Relaxed surfaces of Hg4Se3S (P3221)

Miller indices refer to the conventional cell with roughly a = 8.5 Å, c = 9.8 Å. A slab's termination, or an adsorbate's site, needn't be the most stable one. Unless it was free, the lattice is the bulk crystal's, which may come from another functional.

A (10-10) slab (24 Hg, 6 S and 18 Se atoms), relaxed in r2SCAN+rVV10 with the first 20 atoms held:
48
Lattice="8.5332 0 0 0 9.7276 0 0 0 29.0054" pbc="T T F"
Hg 4.898 6.485 11.548
Hg 0.665 6.519 11.576
Hg 3.004 3.243 12.642
Hg 7.243 3.243 12.642
S 2.137 8.106 12.642
Se 6.465 8.106 12.642
Hg 4.898 0 13.735
Hg 0.665 9.694 13.707
Se 3.168 1.621 14.545
Se 7.456 1.596 14.53
Se 1.036 4.838 14.46
S 5.332 4.864 14.487
Hg 2.779 6.485 15.219
Hg 6.99 6.451 15.228
Hg 5.145 3.276 16.294
Se 0.041 8.081 16.325
Se 4.307 8.132 16.348
Hg 0.878 3.209 16.38
Hg 2.724 0.034 17.445
Hg 7.045 0 17.454
Se 5.334 4.655 6.969
S 1.057 4.765 7.062
Hg 7.012 6.244 7.913
Hg 2.709 6.258 7.905
Se 4.24 8.016 8.776
Se 8.478 8.053 8.817
Hg 5.318 3.173 8.934
Hg 1.044 3.272 8.884
Hg 2.697 9.614 9.894
Hg 6.914 9.662 9.896
Se 1.043 1.583 10.702
S 5.342 1.569 10.682
Se 3.182 4.854 10.754
Se 7.467 4.88 10.772
S 1.076 1.632 18.175
Se 5.318 1.662 18.194
Se 7.445 4.894 18.245
Se 3.205 4.916 18.279
Hg 0.563 6.593 19.06
Hg 4.867 6.615 19.086
Hg 3.202 3.209 20.087
Hg 7.436 3.208 20.067
Se 2.133 8.194 20.134
S 6.342 8.21 20.071
Hg 4.934 0.151 21.036
Hg 0.637 0.221 21.059
Se 3.256 1.698 22.038
Se 7.464 1.736 22.045

A (01-12) slab (36 Hg, 9 S and 27 Se atoms), relaxed in r2SCAN+rVV10 with the first 28 atoms held:
72
Lattice="8.5332 0 0 0 17.6939 0 0 0 26.2986" pbc="T T F"
Hg 0.878 4.852 11.066
Se 0.041 13.692 11.133
Se 4.307 13.74 11.103
Hg 5.145 4.886 11.17
Se 3.19 2.455 11.5
Se 7.434 2.481 11.487
Hg 2.779 11.891 11.858
Hg 6.99 11.88 11.891
Hg 0.631 0.913 12.396
Hg 4.931 0.871 12.409
Se 1.036 10.352 12.816
S 5.332 10.388 12.809
Hg 3.004 7.956 13.149
Hg 7.243 7.956 13.149
Se 2.198 16.803 13.149
S 6.403 16.803 13.149
S 5.332 5.523 13.489
Se 1.036 5.56 13.483
Hg 0.631 14.998 13.902
Hg 4.931 15.04 13.889
Hg 2.779 4.02 14.441
Hg 6.99 4.031 14.407
Se 7.434 13.43 14.811
Se 3.19 13.457 14.798
Hg 5.145 11.025 15.129
Se 0.041 2.219 15.166
Se 4.307 2.172 15.196
Hg 0.878 11.059 15.233
Se 3.227 7.587 6.678
Se 7.625 13.59 6.698
Se 3.139 13.963 7.281
Hg 0.099 15.645 7.579
Hg 1.882 5.802 7.711
Hg 4.865 6.036 7.699
Hg 0.846 12.327 7.994
Hg 4.842 12.422 8.206
Se 5.542 16.705 8.625
S 0.806 3.993 8.769
Se 5.808 4.119 8.86
Se 6.402 10.615 8.955
S 2.08 10.626 9.169
S 1.172 17.123 9.156
Hg 2.075 1.742 9.309
Hg 2.91 15.336 9.62
Hg 6.553 0.956 9.742
Hg 4.76 8.987 9.842
Hg 0.543 9.007 9.95
Hg 6.847 15.273 10.267
Se 3.196 7.245 10.742
Se 7.465 7.263 10.719
Se 7.465 8.648 15.579
Se 3.196 8.666 15.557
Hg 6.847 0.638 16.032
Hg 0.543 6.904 16.349
Hg 4.76 6.925 16.456
Hg 6.553 14.955 16.557
Hg 2.91 0.576 16.679
Hg 2.075 14.169 16.99
S 2.08 5.285 17.13
S 1.172 16.482 17.143
Se 6.402 5.296 17.343
Se 5.808 11.792 17.439
S 0.806 11.918 17.53
Se 5.542 16.9 17.673
Hg 4.842 3.489 18.093
Hg 0.846 3.584 18.304
Hg 4.865 9.876 18.6
Hg 1.882 10.109 18.588
Hg 0.099 0.266 18.72
Se 3.139 1.948 19.017
Se 7.625 2.321 19.6
Se 3.227 8.325 19.621

A (11-20) slab (36 Hg, 9 S and 27 Se atoms), relaxed in r2SCAN+rVV10 with the first 32 atoms held:
72
Lattice="9.7276 0 0 0 14.7799 0 0 0 28.2708" pbc="T T F"
Hg 6.485 0 11.337
Hg 6.485 7.39 11.365
Se 8.106 5.486 11.528
Se 4.864 9.294 11.528
Se 4.838 1.888 11.55
Se 8.132 12.892 11.55
Se 1.596 3.683 12.668
Se 1.647 11.096 12.668
Hg 3.209 1.066 13.292
Hg 0 6.297 13.258
Hg 3.243 8.483 13.258
Hg 0.034 13.714 13.292
Hg 6.451 3.738 13.505
Hg 6.519 11.042 13.505
Se 8.081 1.818 13.664
S 4.864 5.545 13.692
S 8.106 9.235 13.692
Se 4.889 12.962 13.664
S 1.621 0 14.764
Se 1.621 7.39 14.825
Hg 0 2.577 15.406
Hg 3.276 4.803 15.351
Hg 9.694 9.977 15.351
Hg 3.243 12.203 15.406
Hg 6.485 0 15.631
Hg 6.485 7.39 15.603
Se 4.864 1.904 15.795
Se 8.132 5.502 15.817
Se 4.838 9.278 15.817
Se 8.106 12.876 15.795
Se 1.647 3.706 16.934
Se 1.596 11.073 16.934
Se 4.893 1.882 7.193
Se 8.077 12.898 7.193
Hg 6.485 0 7.324
Se 8.142 5.544 7.25
Se 4.829 9.236 7.25
Hg 6.485 7.39 7.389
Hg 3.386 0.929 8.92
Hg 9.584 13.851 8.92
Hg 9.671 6.486 8.961
Hg 3.299 8.294 8.961
Hg 6.523 3.636 9.183
Hg 6.447 11.144 9.183
Se 4.822 5.479 9.343
Se 8.148 9.301 9.343
S 8.129 1.864 9.444
S 4.841 12.916 9.444
Se 1.621 0 10.421
S 1.621 7.39 10.395
Hg 9.679 2.633 11.09
Hg 3.267 4.731 11.132
Hg 9.703 10.049 11.132
Hg 3.292 12.147 11.09
Hg 3.175 0.986 17.399
Hg 0.081 6.428 17.432
Hg 3.161 8.352 17.432
Hg 0.067 13.794 17.399
Hg 6.505 3.653 17.938
Hg 6.466 11.127 17.938
S 8.12 1.913 18.01
S 4.85 12.866 18.01
Se 4.885 5.524 18.107
Se 8.085 9.256 18.107
S 1.621 7.39 18.979
Se 1.621 0 19.079
Hg 9.722 2.772 19.548
Hg 3.248 12.008 19.548
Hg 3.103 4.655 19.62
Hg 0.139 10.125 19.62
Se 1.477 3.757 21.239
Se 1.766 11.022 21.239

A (01-11) slab (24 Hg, 6 S and 18 Se atoms), relaxed in r2SCAN+rVV10 with the first 24 atoms held:
48
Lattice="8.5332 0 0 -4.2666 12.2163 0 0 0 23.9005" pbc="T T F"
S 5.332 4.645 9.97
Se 1.036 4.682 9.975
Hg 6.99 2.933 10.339
Hg 2.779 2.911 10.367
Se 4.307 0.917 10.464
Se 0.041 0.971 10.452
Hg -1.291 7.052 10.458
Hg 3.004 7.052 10.458
Hg 2.779 11.193 10.549
Hg -1.543 11.172 10.577
Se 1.036 9.423 10.94
S -3.202 9.459 10.946
Se -1.077 6.883 12.958
Se 3.168 6.913 12.954
Hg 0.665 5.088 13.288
Hg 4.898 5.132 13.29
Hg 5.145 9.289 13.345
S 2.137 3.179 13.4
Se 6.465 3.179 13.4
Hg 4.898 1.227 13.51
Hg 0.665 1.271 13.512
Hg 0.878 9.286 13.455
Se -1.099 11.662 13.846
Se 3.19 11.692 13.843
Se 7.544 2.4 6.194
Se 3.361 2.373 6.285
Hg 0.446 0.548 7.056
Hg 4.785 0.493 7.109
Se -2.235 10.897 7.478
S 1.982 10.874 7.522
Hg 0.144 3.875 7.8
Hg 4.806 8.925 7.777
Hg 0.571 8.958 7.776
Hg 4.465 3.86 7.897
Se -1.131 7.139 7.947
Se 3.128 7.1 7.948
S 1.012 9.152 15.85
Se 5.255 9.25 15.862
Hg 2.266 0.179 16.046
Hg 6.586 0.364 15.994
Hg 2.631 7.422 16.093
Hg -1.554 7.463 16.106
Se 4.158 5.478 16.432
Se -0.083 5.471 16.46
Hg 2.63 3.553 16.828
Hg 6.877 3.596 16.847
S 5.496 1.775 17.523
Se 1.186 1.69 17.655
